Relaxed structures from a DFT study of these cases:
- W on In's site with added H near the interface of amorphous Al2O3 on bixbyite In2O3(001)
- W on In's site near the interface of amorphous Al2O3 on bixbyite In2O3(001)

They can include metastable forms and reference structures, such as a clean host or a free molecule. Learned potentials proposed many of the starting structures, and made any amorphous part.

A periodic cell (Al44HIn47O138W, charge +3, net moment 1 μB), relaxed in r2SCAN:
231
Lattice="10.1571 0 0 0 10.1571 0 0 0 26.5713" pbc="T T T"
O 6.546 4.093 0.088
O 2.028 4.55 0.311
O 3.926 9.525 0.313
In 2.731 7.829 0.945
In 7.928 2.745 1.096
In 0.128 5.002 1.09
In 7.645 7.8 1.138
In 0.258 9.889 1.052
In 5.34 0.614 1.221
In 2.752 2.799 1.242
In 5.396 5.467 1.256
O 9.35 1.283 2.078
O 1.242 6.477 2.129
O 6.342 9.134 2.126
O 4.253 4.06 2.223
O 4.046 6.823 2.324
O 1.755 9.203 2.395
O 3.708 1.353 2.533
O 8.78 4.167 2.473
O 6.838 6.375 2.522
O 9.113 8.701 2.461
O 6.548 1.778 2.609
O 1.412 3.654 2.687
In 7.852 0.15 3.301
In 2.696 5.27 3.29
In 0.503 7.781 3.628
In 5.551 7.782 3.647
In 4.952 2.689 3.745
In 10.009 2.692 3.663
In 2.697 0.166 3.968
In 7.814 5.235 4.043
O 1.368 1.699 4.816
O 6.466 3.688 4.83
O 9.134 6.817 4.803
O 4.029 8.728 4.752
O 8.768 1.273 4.859
O 3.679 4.148 4.897
O 1.752 6.354 4.872
O 6.822 9.202 4.854
O 6.336 6.442 5.232
O 1.276 9.108 5.195
O 4.124 1.339 5.268
O 9.219 4.032 5.255
In 0.167 0.482 6.18
In 2.702 2.702 6.182
In 7.792 2.687 6.197
In 5.238 4.898 6.211
In 0.176 5.584 6.186
In 2.688 7.772 6.18
In 7.771 7.769 6.183
In 5.244 9.955 6.176
O 6.353 1.341 7.165
O 1.27 4.035 7.182
O 4.117 6.43 7.195
O 9.206 9.103 7.172
O 3.657 9.186 7.537
O 1.725 1.265 7.563
O 9.111 1.713 7.633
O 6.799 4.095 7.575
O 8.738 6.342 7.578
O 1.351 6.81 7.644
O 6.428 8.715 7.633
O 4.031 3.651 7.662
In 7.768 0.136 8.345
In 2.692 5.228 8.366
In 0.503 2.672 8.697
In 5.567 2.664 8.725
In 4.866 7.781 8.718
In 9.951 7.763 8.73
In 2.664 0.125 9.06
In 7.767 5.204 9.079
O 6.771 1.2 9.912
O 4.021 1.686 9.895
O 9.128 3.602 9.905
O 1.738 4.096 9.93
O 6.389 6.787 9.904
O 1.313 8.722 9.91
O 8.72 9.201 9.937
O 3.622 6.35 9.954
O 1.217 1.319 10.338
O 6.392 4.017 10.347
O 4.072 9.117 10.318
O 9.138 6.397 10.373
In 7.786 2.546 11.199
In 2.662 2.627 11.239
In 0.18 4.86 11.182
In 5.192 5.558 11.201
In 7.692 7.812 11.225
In 5.188 0.486 11.299
In 2.69 7.789 11.27
In 0.111 9.95 11.292
O 4.105 4.012 12.129
O 6.24 9.049 12.24
O 1.261 6.38 12.263
O 9.171 1.288 12.468
O 6.412 1.765 12.626
O 1.282 3.599 12.646
O 9.061 8.67 12.638
O 8.729 3.977 12.658
O 4.027 6.814 12.718
O 1.658 9.108 12.71
O 3.583 1.33 12.784
O 6.784 6.257 12.787
In 2.693 5.171 13.262
In 7.642 0.013 13.424
In 0.353 7.654 13.724
In 4.838 2.81 13.79
W 7.791 5.066 13.837
In 10.126 2.631 13.94
In 5.351 7.721 14.085
In 2.568 0.101 14.183
O 9.115 6.124 14.386
O 6.279 4.361 14.705
O 3.421 4.06 14.841
O 7.072 8.641 14.791
O 4.247 9.324 14.914
O 0.941 1.116 15.047
O 5.877 1.625 15.193
O 1.774 6.067 15.195
O 8.54 3.41 15.261
O 8.48 0.598 15.444
H 1.329 5.176 15.375
O 0.837 8.564 15.567
O 4.901 6.318 15.745
Al 7.48 2.029 15.799
O 0.814 3.665 15.93
Al 4.795 0.453 16.004
O 3.297 1.346 16.195
Al 3.484 5.276 16.161
Al 10.118 10.121 16.192
Al 5.988 5.045 16.377
Al 7.434 9.051 16.434
Al 1.736 2.159 16.591
Al 9.458 4.471 16.62
Al 1.179 7.095 16.749
O 9.791 6.198 17.085
O 6.034 10.029 17.143
O 4.665 4.166 17.15
O 7.553 4.904 17.227
O 9.018 9.126 17.243
O 6.977 7.607 17.318
O 0.661 0.986 17.54
O 7.189 2.135 17.503
O 2.558 6.038 17.505
O 2.248 2.993 18.193
Al 7.917 6.386 18.201
O 1.285 8.275 18.165
O 9.513 3.705 18.276
Al 4.028 3.201 18.491
Al 6.43 0.861 18.633
Al 7.878 3.195 18.69
Al 5.931 8.108 18.729
O 4.257 8.4 18.68
Al 9.761 8.414 18.68
O 4.842 1.714 19.188
Al 0.869 3.607 19.218
Al 2.739 5.821 19.242
Al 0.807 0.776 19.329
O 6.446 6.523 19.346
Al 2.69 8.675 19.266
O 8.968 7.085 19.52
O 6.811 9.486 19.53
O 2.446 0.231 19.739
O 6.708 3.953 19.689
O 3.908 4.519 19.682
O 9.731 9.731 19.815
O 7.665 1.621 19.871
O 1.331 5.062 19.992
O 0.332 2.242 20.216
O 2.424 7.242 20.299
Al 3.974 0.986 20.743
Al 6.092 5.44 20.684
Al 8.15 9.956 20.746
Al 6.534 2.656 20.98
Al 8.62 6.881 21.323
O 4.607 6.235 21.385
O 3.22 2.487 21.526
Al 3.885 4.288 21.497
O 5.648 1.238 21.661
Al 9.401 2.349 21.697
Al 1.671 6.244 21.678
O 3.811 9.521 21.743
O 5.564 3.964 21.83
O 7.466 5.683 21.769
O 7.844 8.45 21.8
O 9.102 0.641 22.079
O 7.867 3.042 22.051
O 10.098 6.255 22.082
Al 4.086 7.713 22.193
O 2.479 4.744 22.423
O 0.232 3.481 22.574
Al 1.916 2.911 22.789
O 2.465 7.41 22.847
O 1.507 1.014 22.871
Al 7.043 4.282 23.135
Al 2.967 0.033 23.16
Al 0.036 0.125 23.408
Al 6.961 8.357 23.407
Al 5.775 1.224 23.454
Al 10.015 5.041 23.453
O 5.247 7.829 23.559
O 0.15 8.619 23.934
O 6.949 10.089 23.988
O 4.144 0.984 24.062
O 6.241 2.77 24.13
O 8.504 4.708 24.216
O 6.199 5.458 24.161
O 8.006 7.421 24.44
Al 1.818 7.763 24.549
O 1.789 3.221 24.573
O 0.972 5.91 24.558
O 2.53 9.421 24.63
O 9.56 1.132 24.774
Al 4.899 6.427 24.89
O 4.172 4.638 25.238
Al 2.405 4.943 25.236
Al 7.539 5.839 25.3
Al 7.986 0.434 25.375
Al 9.493 7.848 25.402
O 3.195 6.86 25.468
Al 0.56 2.331 25.553
Al 5.332 3.318 25.551
Al 3.286 0.534 25.72
O 6.08 6.782 26.298
O 0.934 8.13 26.305
O 8.661 9.222 26.303
O 4.281 2.06 26.402
O 1.658 1.232 26.509
O 6.988 1.25 26.501
O 9.666 3.287 26.544
O 8.855 6.401 26.548

A periodic cell (Al44HIn47O138W, charge +1, net moment 1 μB), relaxed in r2SCAN:
231
Lattice="10.1571 0 0 0 10.1571 0 0 0 26.5713" pbc="T T T"
O 6.484 4.024 0.129
O 1.962 4.522 0.269
O 3.881 9.475 0.34
In 2.683 7.769 0.943
In 7.877 2.691 1.113
In 0.083 4.962 1.077
In 7.606 7.755 1.138
In 0.219 9.832 1.06
In 5.296 0.567 1.242
In 2.708 2.785 1.23
In 5.353 5.431 1.256
O 9.318 1.234 2.094
O 1.204 6.431 2.139
O 6.313 9.091 2.141
O 4.208 4.027 2.23
O 4.011 6.788 2.331
O 1.724 9.162 2.409
O 3.669 1.33 2.543
O 8.748 4.123 2.484
O 6.804 6.33 2.527
O 9.08 8.65 2.471
O 6.514 1.73 2.626
O 1.378 3.623 2.682
In 7.832 0.108 3.322
In 2.665 5.234 3.306
In 0.489 7.749 3.646
In 9.988 2.654 3.676
In 5.533 7.74 3.667
In 4.925 2.661 3.755
In 2.679 0.132 3.983
In 7.802 5.202 4.058
O 1.358 1.674 4.828
O 6.457 3.647 4.838
O 9.126 6.784 4.816
O 4.019 8.7 4.759
O 8.757 1.239 4.878
O 3.668 4.118 4.905
O 1.744 6.333 4.883
O 6.812 9.164 4.868
O 6.34 6.411 5.243
O 1.266 9.082 5.214
O 4.119 1.307 5.278
O 9.215 4.003 5.267
In 0.167 0.461 6.217
In 2.699 2.674 6.206
In 7.792 2.658 6.231
In 5.24 4.862 6.229
In 0.178 5.553 6.217
In 2.69 7.747 6.21
In 7.78 7.745 6.21
In 5.248 9.932 6.205
O 6.365 1.31 7.195
O 1.28 4.01 7.197
O 4.128 6.405 7.189
O 9.21 9.082 7.207
O 3.678 9.157 7.543
O 1.736 1.241 7.574
O 6.816 4.084 7.581
O 8.752 6.324 7.587
O 6.448 8.694 7.646
O 9.124 1.689 7.662
O 4.045 3.619 7.664
O 1.359 6.778 7.658
In 7.785 0.104 8.418
In 2.715 5.203 8.406
In 0.522 2.654 8.746
In 4.917 7.732 8.744
In 5.582 2.651 8.76
In 9.971 7.74 8.776
In 2.701 0.117 9.08
In 7.787 5.204 9.107
O 6.798 1.206 9.944
O 4.043 1.669 9.917
O 9.148 3.616 9.918
O 1.753 4.068 9.944
O 3.705 6.319 9.939
O 6.46 6.783 9.948
O 1.362 8.713 9.886
O 8.747 9.151 10.003
O 6.406 4.007 10.327
O 4.141 9.102 10.29
O 1.259 1.304 10.352
O 9.194 6.386 10.386
In 7.79 2.603 11.235
In 0.203 4.85 11.243
In 2.772 7.779 11.248
In 5.216 0.453 11.329
In 2.69 2.619 11.299
In 5.281 5.549 11.291
In 0.157 9.921 11.321
In 7.77 7.734 11.381
O 4.142 3.985 12.119
O 1.395 6.377 12.173
O 6.321 9.056 12.264
O 9.182 1.305 12.36
O 6.435 1.767 12.648
O 1.756 9.139 12.647
O 1.293 3.611 12.672
O 8.667 4.035 12.716
O 4.113 6.819 12.673
O 3.624 1.257 12.801
O 6.865 6.185 12.843
O 9.146 8.686 12.789
In 2.752 5.204 13.321
H 9.441 6.169 13.366
In 7.667 0.088 13.453
In 0.603 7.641 13.741
In 4.893 2.713 13.803
In 10.04 2.623 13.878
W 8.131 5.258 14.089
In 5.375 7.641 14.14
In 2.558 0.082 14.282
O 3.581 3.993 14.737
O 6.906 8.938 14.903
O 6.798 3.812 15.036
O 4.152 9.124 15.027
O 1.067 1.41 15.074
O 2.043 6.405 15.082
O 8.658 1.18 15.178
O 5.809 1.377 15.24
O 9.406 4.182 15.282
O 8.143 6.616 15.271
O 1.021 8.909 15.405
O 5.023 6.099 15.605
Al 7.271 2.143 15.769
Al 4.777 0.231 16.109
Al 10.131 0.194 16.093
Al 7.844 8.188 16.109
Al 3.275 5.035 16.189
O 3.318 1.193 16.261
Al 5.982 4.841 16.319
O 1.663 3.963 16.423
Al 1.67 7.329 16.629
Al 1.931 2.172 16.724
Al 0.125 4.804 16.716
O 9.091 9.092 16.936
O 4.645 3.975 17.075
O 0.082 6.556 17.084
O 7.413 4.944 17.417
O 6.909 7.619 17.419
O 0.619 1.123 17.506
O 7.314 2.137 17.532
O 2.826 6.164 17.564
O 5.584 9.952 17.585
O 1.446 8.532 17.987
O 9.758 3.986 18.282
Al 7.992 3.53 18.428
Al 9.871 8.159 18.374
O 2.428 2.78 18.476
Al 7.53 6.362 18.462
Al 4.148 3.205 18.558
Al 6.516 0.869 18.714
Al 5.787 8.348 18.651
O 4.09 8.016 18.986
Al 0.749 0.754 19.255
Al 1.082 3.618 19.339
O 5.012 1.844 19.383
Al 3.282 6.223 19.36
O 8.899 6.975 19.431
Al 2.555 8.744 19.354
O 6.197 6.672 19.503
O 4.274 4.602 19.617
O 6.795 9.46 19.617
O 9.733 9.571 19.589
O 6.932 3.968 19.734
O 2.438 0.296 19.756
O 7.72 1.497 20.016
O 0.277 2.234 20.148
O 1.874 4.919 20.212
O 2.033 7.345 20.268
Al 5.92 5.353 20.634
Al 8.23 9.863 20.662
Al 3.93 1.036 20.776
Al 6.476 2.601 20.913
O 4.234 6.273 21.218
Al 8.56 6.799 21.265
Al 3.674 4.276 21.403
O 3.091 2.506 21.492
Al 9.254 2.296 21.555
Al 1.652 6.195 21.636
O 5.537 1.246 21.729
O 5.428 3.969 21.781
O 7.302 5.699 21.762
O 7.902 8.392 21.791
O 3.735 9.514 21.761
O 9.17 0.563 22.004
O 10.045 6.128 21.996
O 7.748 2.969 22.101
Al 3.986 7.738 22.201
O 0.144 3.405 22.495
O 2.469 4.7 22.667
Al 1.824 2.877 22.808
O 2.387 7.385 22.85
O 1.493 0.992 22.934
Al 6.943 4.247 23.099
Al 2.933 0.013 23.198
Al 6.949 8.305 23.34
Al 0.004 0.098 23.392
Al 9.96 4.966 23.404
Al 5.738 1.201 23.475
O 5.224 7.749 23.483
O 0.109 8.594 23.95
O 6.909 10.034 23.974
O 4.114 0.935 24.115
O 6.168 2.745 24.162
O 8.438 4.678 24.175
O 6.127 5.401 24.177
O 7.955 7.386 24.434
Al 1.756 7.724 24.536
O 1.657 3.173 24.591
O 0.856 5.895 24.561
O 2.501 9.367 24.653
O 9.495 1.072 24.775
Al 4.836 6.369 24.894
Al 2.328 4.888 25.157
O 4.11 4.596 25.303
Al 7.497 5.807 25.264
Al 7.934 0.36 25.373
O 3.137 6.822 25.439
Al 9.455 7.783 25.391
Al 0.476 2.264 25.569
Al 5.272 3.28 25.576
Al 3.24 0.482 25.746
O 6.028 6.743 26.294
O 0.886 8.084 26.323
O 8.618 9.156 26.309
O 4.229 2.013 26.431
O 1.602 1.181 26.522
O 6.948 1.175 26.516
O 8.799 6.347 26.543
O 9.595 3.229 26.561

A periodic cell (Al44HIn47O138W, charge +1, net moment 1 μB), relaxed in r2SCAN:
231
Lattice="10.1571 0 0 0 10.1571 0 0 0 26.5713" pbc="T T T"
O 6.511 4.065 0.091
O 1.97 4.521 0.273
O 3.892 9.484 0.325
In 2.688 7.785 0.953
In 7.883 2.711 1.107
In 0.093 4.971 1.09
In 7.617 7.767 1.145
In 0.221 9.846 1.063
In 5.3 0.58 1.239
In 2.716 2.792 1.241
In 5.362 5.446 1.258
O 9.319 1.255 2.074
O 1.213 6.452 2.126
O 6.319 9.106 2.124
O 4.219 4.036 2.216
O 4.019 6.799 2.324
O 1.731 9.178 2.395
O 3.675 1.34 2.532
O 8.746 4.142 2.47
O 6.809 6.346 2.516
O 9.088 8.671 2.459
O 6.517 1.752 2.606
O 1.376 3.646 2.674
In 7.833 0.129 3.316
In 2.671 5.251 3.305
In 0.489 7.765 3.643
In 9.986 2.674 3.672
In 5.531 7.762 3.662
In 4.93 2.677 3.754
In 2.678 0.153 3.979
In 7.8 5.223 4.053
O 4.013 8.722 4.744
O 1.358 1.697 4.813
O 6.455 3.674 4.823
O 9.119 6.805 4.794
O 6.804 9.188 4.848
O 8.755 1.264 4.86
O 3.667 4.137 4.893
O 1.74 6.351 4.868
O 9.216 4.024 5.249
O 6.33 6.433 5.227
O 1.262 9.104 5.196
O 4.113 1.33 5.265
In 0.165 0.486 6.205
In 2.693 2.696 6.202
In 7.789 2.685 6.215
In 5.232 4.891 6.224
In 0.171 5.575 6.202
In 2.686 7.769 6.196
In 7.769 7.769 6.194
In 5.24 9.955 6.192
O 6.352 1.342 7.173
O 1.27 4.034 7.196
O 4.114 6.428 7.187
O 9.2 9.108 7.173
O 3.663 9.188 7.531
O 1.725 1.269 7.565
O 9.118 1.722 7.643
O 6.808 4.106 7.563
O 8.744 6.346 7.556
O 1.356 6.804 7.635
O 6.433 8.725 7.627
O 4.031 3.648 7.659
In 7.771 0.145 8.381
In 2.691 5.224 8.402
In 0.508 2.687 8.74
In 5.573 2.675 8.741
In 4.886 7.768 8.726
In 9.969 7.767 8.732
In 2.691 0.145 9.069
In 7.79 5.22 9.078
O 6.796 1.241 9.937
O 4.029 1.706 9.916
O 9.136 3.643 9.916
O 3.651 6.346 9.947
O 6.428 6.793 9.885
O 1.342 8.736 9.881
O 8.738 9.195 9.943
O 1.728 4.113 9.976
O 1.258 1.345 10.341
O 6.386 4.03 10.312
O 9.21 6.415 10.346
O 4.105 9.118 10.302
In 7.781 2.662 11.242
In 5.246 5.559 11.231
In 5.208 0.488 11.284
In 2.681 2.654 11.302
In 0.168 4.864 11.279
In 2.704 7.788 11.253
In 7.759 7.771 11.251
In 0.137 9.974 11.266
O 4.14 4 12.158
O 6.299 9.07 12.226
O 1.265 6.396 12.345
O 9.187 1.349 12.357
O 6.437 1.771 12.636
O 4.09 6.831 12.644
O 8.683 4.13 12.725
O 6.935 6.267 12.71
O 9.092 8.736 12.678
O 1.696 9.159 12.654
O 3.625 1.277 12.832
O 1.358 3.634 12.753
In 7.685 0.115 13.397
In 2.778 5.243 13.364
In 0.43 7.731 13.732
In 4.915 2.714 13.794
In 10.036 2.636 13.871
In 5.501 7.764 13.882
W 7.864 5.25 14.131
In 2.59 0.033 14.249
O 3.989 4.32 14.812
O 8.809 6.874 14.923
O 6.93 8.999 14.879
O 6.839 3.644 15.013
O 4.176 9.033 14.998
O 1.063 1.305 15.085
O 8.689 1.077 15.214
O 5.795 1.332 15.236
O 6.289 6.167 15.229
O 2.247 6.266 15.227
O 9.31 4.12 15.263
O 1.075 8.782 15.47
Al 7.296 2.017 15.765
H 9.669 6.534 16.035
Al 7.839 8.062 15.966
Al 4.814 0.137 16.073
Al 10.122 0.109 16.083
Al 6.043 4.748 16.233
O 3.358 1.113 16.275
O 1.657 3.753 16.285
Al 3.086 4.896 16.259
Al 1.698 7.27 16.631
Al 1.934 1.998 16.73
Al 0.098 4.51 16.656
O 0.089 6.304 16.856
O 9.081 8.983 16.913
O 4.658 4.109 17.133
O 7.464 4.87 17.403
O 6.974 7.577 17.384
O 0.625 1.007 17.537
O 7.298 2.076 17.531
O 2.741 6.037 17.649
O 5.593 9.888 17.572
O 1.343 8.364 18.056
O 9.783 3.868 18.273
O 2.426 2.781 18.444
Al 7.982 3.456 18.436
Al 7.542 6.306 18.432
Al 9.755 8.316 18.468
Al 4.16 3.201 18.564
Al 5.805 8.302 18.612
Al 6.489 0.827 18.706
O 4.078 7.964 18.901
Al 0.758 0.758 19.308
Al 2.554 8.691 19.341
O 4.986 1.803 19.355
Al 1.103 3.599 19.372
Al 3.268 6.171 19.415
O 8.917 6.974 19.392
O 6.2 6.634 19.455
O 6.787 9.425 19.616
O 2.437 0.251 19.732
O 6.92 3.947 19.722
O 4.254 4.557 19.669
O 9.694 9.636 19.655
O 7.691 1.483 20.001
O 0.302 2.229 20.197
O 1.839 4.931 20.214
O 2.102 7.342 20.342
Al 5.934 5.354 20.638
Al 8.172 9.899 20.713
Al 3.951 1.011 20.778
Al 6.507 2.598 20.925
O 4.286 6.269 21.221
Al 8.575 6.809 21.268
Al 3.725 4.237 21.446
O 3.111 2.483 21.496
Al 9.3 2.306 21.625
O 5.564 1.239 21.723
O 7.324 5.699 21.735
Al 1.665 6.178 21.68
O 5.467 3.958 21.795
O 7.898 8.396 21.794
O 3.742 9.516 21.755
O 9.149 0.577 22.039
O 10.05 6.133 22.006
O 7.781 2.984 22.095
Al 3.991 7.733 22.202
O 0.174 3.425 22.53
O 2.502 4.686 22.658
Al 1.85 2.872 22.831
O 1.489 0.988 22.911
O 2.408 7.37 22.88
Al 6.952 4.246 23.111
Al 2.933 0.012 23.194
Al 0.01 0.092 23.411
Al 9.953 4.981 23.428
Al 6.949 8.305 23.358
Al 5.742 1.199 23.481
O 5.225 7.767 23.483
O 0.11 8.584 23.942
O 6.918 10.039 23.973
O 4.112 0.944 24.098
O 6.174 2.751 24.149
O 8.432 4.678 24.182
O 6.13 5.422 24.152
O 7.96 7.377 24.431
O 1.695 3.158 24.602
O 0.877 5.879 24.554
Al 1.763 7.729 24.561
O 2.493 9.382 24.65
O 9.51 1.081 24.779
Al 4.838 6.374 24.896
Al 2.344 4.889 25.175
O 4.123 4.6 25.287
Al 7.483 5.799 25.287
Al 7.941 0.376 25.376
Al 9.45 7.79 25.396
O 3.145 6.826 25.451
Al 0.492 2.274 25.582
Al 5.284 3.286 25.575
Al 3.242 0.497 25.747
O 6.029 6.751 26.283
O 0.889 8.083 26.307
O 8.619 9.168 26.3
O 4.236 2.025 26.418
O 1.61 1.186 26.525
O 6.944 1.207 26.494
O 9.602 3.252 26.545
O 8.802 6.357 26.54

A periodic cell (Al44HIn47O138W, charge +4), relaxed in r2SCAN:
231
Lattice="10.1571 0 0 0 10.1571 0 0 0 26.5713" pbc="T T T"
O 6.52 4.086 0.098
O 2.01 4.543 0.31
O 3.916 9.518 0.331
In 2.728 7.82 0.956
In 7.912 2.743 1.104
In 0.118 5.003 1.097
In 7.642 7.8 1.148
In 0.253 9.881 1.059
In 5.333 0.606 1.232
In 2.74 2.799 1.252
In 5.4 5.467 1.279
O 9.35 1.282 2.084
O 1.246 6.474 2.135
O 6.345 9.133 2.136
O 4.248 4.059 2.227
O 4.05 6.824 2.339
O 1.758 9.205 2.403
O 3.711 1.359 2.542
O 8.778 4.163 2.481
O 6.845 6.375 2.533
O 9.116 8.698 2.469
O 6.55 1.776 2.618
O 1.415 3.66 2.697
In 7.863 0.154 3.303
In 2.703 5.272 3.291
In 0.519 7.79 3.629
In 4.963 2.696 3.744
In 10.015 2.691 3.658
In 5.564 7.783 3.652
In 2.711 0.17 3.968
In 7.835 5.242 4.046
O 1.387 1.712 4.82
O 6.486 3.693 4.831
O 9.16 6.821 4.804
O 4.053 8.741 4.755
O 8.787 1.276 4.87
O 3.697 4.16 4.904
O 1.777 6.364 4.876
O 6.845 9.208 4.856
O 6.366 6.453 5.241
O 1.302 9.117 5.204
O 4.144 1.35 5.274
O 9.247 4.039 5.258
In 0.2 0.501 6.178
In 2.724 2.714 6.175
In 7.823 2.7 6.191
In 5.268 4.904 6.201
In 0.21 5.589 6.177
In 2.723 7.783 6.172
In 7.807 7.782 6.173
In 5.277 9.97 6.163
O 6.387 1.351 7.164
O 1.298 4.049 7.202
O 4.154 6.435 7.189
O 9.245 9.123 7.167
O 3.707 9.195 7.537
O 1.758 1.285 7.572
O 6.841 4.109 7.573
O 8.788 6.363 7.574
O 1.403 6.817 7.641
O 6.481 8.733 7.631
O 9.145 1.742 7.653
O 4.059 3.656 7.663
In 7.813 0.153 8.332
In 2.73 5.234 8.359
In 0.542 2.694 8.711
In 5.599 2.669 8.7
In 4.931 7.777 8.685
In 10.021 7.788 8.696
In 2.732 0.158 9.043
In 7.827 5.219 9.059
O 6.828 1.216 9.909
O 4.066 1.709 9.931
O 3.678 6.354 9.937
O 6.46 6.792 9.89
O 1.389 8.751 9.886
O 8.788 9.221 9.924
O 9.187 3.651 9.959
O 1.793 4.111 9.963
O 1.278 1.356 10.348
O 6.409 4.011 10.309
O 4.159 9.122 10.297
O 9.248 6.421 10.354
In 5.264 0.473 11.245
In 7.804 2.615 11.188
In 0.261 4.9 11.211
In 5.241 5.537 11.151
In 2.774 7.81 11.228
In 7.813 7.801 11.183
In 0.184 9.972 11.246
In 2.691 2.651 11.285
O 4.134 4.02 12.178
O 6.349 9.028 12.23
O 1.379 6.417 12.258
O 9.224 1.347 12.378
O 6.464 1.718 12.592
O 7.032 6.11 12.618
O 9.158 8.723 12.635
O 4.201 6.835 12.651
O 1.764 9.16 12.672
O 3.59 1.317 12.838
O 1.328 3.682 12.755
O 8.537 4.061 12.768
In 7.746 0.069 13.391
In 2.826 5.285 13.359
In 4.935 2.72 13.716
In 0.518 7.72 13.681
In 10.069 2.608 13.869
In 5.521 7.833 13.905
W 7.808 5.228 14.036
In 2.584 0.079 14.26
O 9.044 6.456 14.397
O 7.112 8.817 14.823
O 6.758 3.641 14.931
O 4.106 4.436 14.871
O 6.33 6.035 15.036
O 4.204 9.097 14.998
O 1.008 1.264 15.102
O 5.735 1.37 15.142
O 9.184 3.985 15.229
O 2.136 6.274 15.157
O 8.598 1.002 15.255
O 0.952 8.746 15.507
Al 7.242 2.045 15.736
H 9.532 6.56 16.005
Al 10.063 0.085 16.132
Al 4.763 0.235 16.077
Al 5.808 4.689 16.123
O 1.573 3.737 16.206
Al 2.992 4.872 16.234
O 3.305 1.138 16.311
Al 7.309 8.926 16.517
Al 10.149 4.481 16.58
Al 1.56 7.285 16.603
Al 1.857 1.99 16.784
O 10.097 6.292 16.765
O 8.962 9.095 17.072
O 4.501 4.105 17.2
O 6.075 10.045 17.207
O 7.269 4.914 17.307
O 6.727 7.581 17.41
O 7.195 2.179 17.483
O 2.619 6.055 17.548
O 0.587 0.96 17.572
O 9.626 3.815 18.147
O 1.231 8.257 18.135
O 2.276 2.806 18.431
Al 7.838 3.543 18.369
Al 7.367 6.296 18.405
Al 9.654 8.303 18.549
O 4.079 8.567 18.505
Al 4.019 3.188 18.644
Al 6.471 0.905 18.695
Al 5.711 8.225 18.799
O 4.873 1.731 19.264
Al 0.859 3.548 19.308
Al 2.738 5.814 19.284
Al 2.579 8.699 19.296
Al 0.681 0.707 19.374
O 8.762 6.963 19.368
O 6.049 6.622 19.515
O 6.682 9.473 19.585
O 6.836 4.011 19.706
O 9.609 9.603 19.732
O 2.325 0.215 19.819
O 3.921 4.549 19.766
O 7.637 1.506 19.962
O 1.315 5.052 19.976
O 0.197 2.198 20.2
O 2.435 7.241 20.31
Al 3.964 0.991 20.813
Al 5.979 5.431 20.817
Al 8.081 9.935 20.755
Al 6.554 2.632 20.952
Al 8.575 6.855 21.298
O 3.175 2.494 21.559
Al 3.839 4.285 21.599
O 4.501 6.16 21.595
O 5.608 1.246 21.7
Al 9.325 2.304 21.7
Al 1.654 6.261 21.72
O 5.54 3.919 21.809
O 7.419 5.683 21.78
O 7.808 8.416 21.788
O 3.79 9.508 21.768
O 10.064 6.246 22.041
O 9.111 0.58 22.066
O 7.817 2.998 22.106
Al 4.048 7.716 22.283
O 0.178 3.453 22.541
O 2.389 4.734 22.457
Al 1.849 2.882 22.809
O 1.484 0.999 22.891
O 2.407 7.442 22.871
Al 2.94 0.023 23.192
Al 7.018 4.228 23.184
Al 0.015 0.106 23.425
Al 9.989 5.02 23.439
Al 6.95 8.347 23.422
Al 5.755 1.216 23.479
O 5.233 7.838 23.606
O 0.125 8.606 23.957
O 6.943 10.081 23.991
O 4.123 0.971 24.085
O 6.208 2.763 24.16
O 8.487 4.691 24.222
O 6.18 5.442 24.168
O 7.989 7.405 24.449
O 1.729 3.217 24.578
O 0.932 5.907 24.551
Al 1.782 7.763 24.584
O 2.503 9.416 24.662
O 9.536 1.124 24.781
Al 4.879 6.405 24.908
O 4.135 4.62 25.21
Al 2.369 4.937 25.231
Al 7.521 5.827 25.309
Al 7.969 0.421 25.389
Al 9.471 7.829 25.417
O 3.17 6.846 25.471
Al 0.527 2.32 25.574
Al 5.295 3.314 25.572
Al 3.267 0.528 25.745
O 6.063 6.767 26.307
O 0.915 8.112 26.323
O 8.646 9.21 26.314
O 4.258 2.054 26.419
O 1.637 1.227 26.524
O 6.972 1.24 26.512
O 9.641 3.286 26.558
O 8.837 6.389 26.558
